Relaxed surfaces of HfN (Fm-3m)

Miller indices refer to the conventional cell with roughly a = 4.5 Å. A slab's termination, or an adsorbate's site, needn't be the most stable one. Unless it was free, the lattice is the bulk crystal's, which may come from another functional.

A (100) slab (7 Hf and 7 N atoms), relaxed in r2SCAN:
14
Lattice="3.1999 0 0 0 3.1999 0 0 0 28.5761" pbc="T T F"
N 1.6 1.6 7.428
Hf 0 0 7.614
N 0 0 9.747
Hf 1.6 1.6 9.778
Hf 0 0 12.003
N 1.6 1.6 12.047
N 0 0 14.288
Hf 1.6 1.6 14.288
N 1.6 1.6 16.529
Hf 0 0 16.573
N 0 0 18.829
Hf 1.6 1.6 18.798
Hf 0 0 20.962
N 1.6 1.6 21.148

A (310) slab (30 Hf and 30 N atoms), relaxed in r2SCAN:
60
Lattice="4.5254 0 0 0 14.3105 0 0 0 25.7328" pbc="T T F"
N 2.263 0.199 7.54
Hf 0 0.132 7.661
N 0 2.156 8.245
N 0 9.43 8.189
Hf 2.263 9.382 8.293
Hf 2.263 2.169 8.421
N 2.263 4.326 8.872
N 2.263 11.364 8.929
Hf 0 11.408 8.964
Hf 0 4.248 9.086
Hf 2.263 13.504 9.526
N 0 13.641 9.63
Hf 2.263 6.341 9.652
N 0 6.358 9.677
Hf 0 8.472 10.174
N 2.263 8.594 10.312
Hf 0 1.426 10.442
N 2.263 1.386 10.394
N 0 10.731 11.045
N 0 3.588 11.122
Hf 2.263 3.58 11.14
Hf 2.263 10.732 11.079
N 2.263 5.757 11.728
Hf 0 12.909 11.731
N 2.263 12.876 11.811
Hf 0 5.72 11.865
N 0 7.894 12.399
Hf 2.263 7.893 12.441
N 0 0.696 12.547
Hf 2.263 0.733 12.521
Hf 0 10 13.212
N 2.263 10.037 13.185
Hf 0 2.84 13.292
N 2.263 2.839 13.334
Hf 2.263 5.013 13.868
N 0 12.167 13.921
N 0 4.976 14.004
Hf 2.263 12.134 14.002
N 2.263 7.145 14.611
Hf 0 7.153 14.593
Hf 0 0.001 14.653
N 2.263 0.002 14.688
N 0 9.347 15.339
Hf 2.263 9.307 15.291
N 0 2.138 15.421
Hf 2.263 2.26 15.558
Hf 0 4.392 16.081
N 2.263 4.375 16.056
N 2.263 11.403 16.103
Hf 0 11.539 16.207
Hf 2.263 6.485 16.647
Hf 2.263 13.636 16.769
N 0 13.68 16.803
N 0 6.407 16.861
Hf 0 8.564 17.312
Hf 0 1.351 17.44
N 2.263 1.303 17.544
N 2.263 8.577 17.488
Hf 2.263 10.601 18.072
N 0 10.533 18.193

A (511) slab (30 Hf and 30 N atoms), relaxed in r2SCAN:
60
Lattice="6.3998 0 0 -1.6 8.3136 0 0 0 28.0636" pbc="T T F"
N 3.196 0.929 7.648
Hf 1.632 2.201 8.05
Hf 4.767 2.204 8.053
N 3.197 3.749 8.366
N -0.001 3.769 8.354
Hf 4.812 5.215 8.948
Hf 1.584 5.202 8.953
N -0.006 6.744 9.219
N 3.203 6.741 9.241
Hf 1.6 8.238 9.465
Hf 4.8 8.236 9.658
N 1.614 1.534 10.066
N 4.785 1.525 10.063
Hf -0.007 3.069 10.588
Hf 3.207 3.068 10.591
N 1.605 4.631 10.975
N 4.792 4.648 10.969
Hf 0.004 6.172 11.474
Hf 3.193 6.182 11.474
N 1.6 7.721 11.797
N 4.8 7.711 11.841
Hf 1.602 0.928 12.243
Hf 4.796 0.935 12.235
N 0.005 2.443 12.775
N 3.194 2.448 12.784
Hf 1.592 4.019 13.118
Hf 4.807 4.01 13.123
N 3.199 5.523 13.648
N 0 5.527 13.658
Hf 1.6 7.082 14.032
Hf 4.8 7.082 14.032
N 1.601 0.327 14.416
N 4.8 0.323 14.405
Hf -0.007 1.841 14.941
Hf 3.208 1.831 14.945
N 1.605 3.403 15.279
N 4.795 3.408 15.289
Hf 0.003 4.915 15.828
Hf 3.198 4.922 15.821
N 4.8 6.453 16.222
N 1.6 6.442 16.267
Hf 0.007 7.982 16.589
Hf 3.196 7.992 16.59
N 0.008 1.202 17.094
N 3.194 1.219 17.089
Hf 1.593 2.782 17.472
Hf 4.807 2.781 17.476
N 0.015 4.325 18
N 3.186 4.317 17.998
Hf 4.799 5.928 18.405
Hf 1.6 5.926 18.599
N -0.003 7.423 18.823
N 3.206 7.42 18.844
Hf -0.012 0.635 19.116
Hf 3.216 0.649 19.111
N 1.603 2.102 19.697
N 4.801 2.082 19.71
Hf 0.033 3.647 20.011
Hf 3.167 3.649 20.014
N 1.604 4.922 20.416

A (310) slab (15 Hf and 15 N atoms), relaxed in r2SCAN:
30
Lattice="4.5254 0 0 0 7.1552 0 0 0 25.0173" pbc="T T F"
N 2.263 0.163 7.517
Hf 0 0.121 7.622
N 0 2.14 8.191
Hf 2.263 2.145 8.364
N 2.263 4.254 8.939
Hf 0 4.217 8.965
Hf 2.263 6.322 9.511
N 0 6.449 9.609
Hf 0 1.436 10.38
N 2.263 1.417 10.371
N 0 3.586 11.086
Hf 2.263 3.588 11.136
Hf 0 5.747 11.727
N 2.263 5.743 11.741
N 0 0.716 12.509
Hf 2.263 0.716 12.509
Hf 0 2.84 13.291
N 2.263 2.843 13.277
N 0 5.001 13.932
Hf 2.263 4.998 13.881
N 2.263 0.014 14.647
Hf 0 7.15 14.637
N 0 2.137 15.408
Hf 2.263 2.264 15.506
N 2.263 4.332 16.078
Hf 0 4.37 16.052
Hf 2.263 6.442 16.654
N 0 6.446 16.827
Hf 0 1.31 17.395
N 2.263 1.268 17.501

A (511) slab (15 Hf and 15 N atoms), relaxed in r2SCAN with the first 12 atoms held:
30
Lattice="3.1999 0 0 -1.6 8.3136 0 0 0 27.6281" pbc="T T F"
Hf 0 6.158 11.419
N 1.6 7.698 11.855
Hf 1.6 0.924 12.29
N 0 2.463 12.725
Hf 1.6 4.003 13.161
N 0 5.542 13.596
Hf 1.6 7.082 14.032
N 1.6 0.308 14.467
Hf 0 1.847 14.903
N 1.6 3.387 15.338
Hf 0 4.927 15.774
N 1.6 6.466 16.209
N 0 0.911 7.703
Hf 1.6 2.143 8.024
N 0 3.783 8.359
Hf 1.6 5.211 8.929
N 0 6.738 9.221
Hf 1.6 8.249 9.515
N 1.6 1.539 10.07
Hf 0 3.096 10.604
N 1.6 4.636 10.963
Hf 0.001 7.991 16.596
N 0 1.223 17.053
Hf 1.6 2.799 17.499
N 0.001 4.347 17.927
Hf 1.6 5.929 18.434
N 0.001 7.414 18.833
Hf 0.001 0.657 19.111
N 1.6 2.099 19.743
Hf 0.001 3.581 19.939
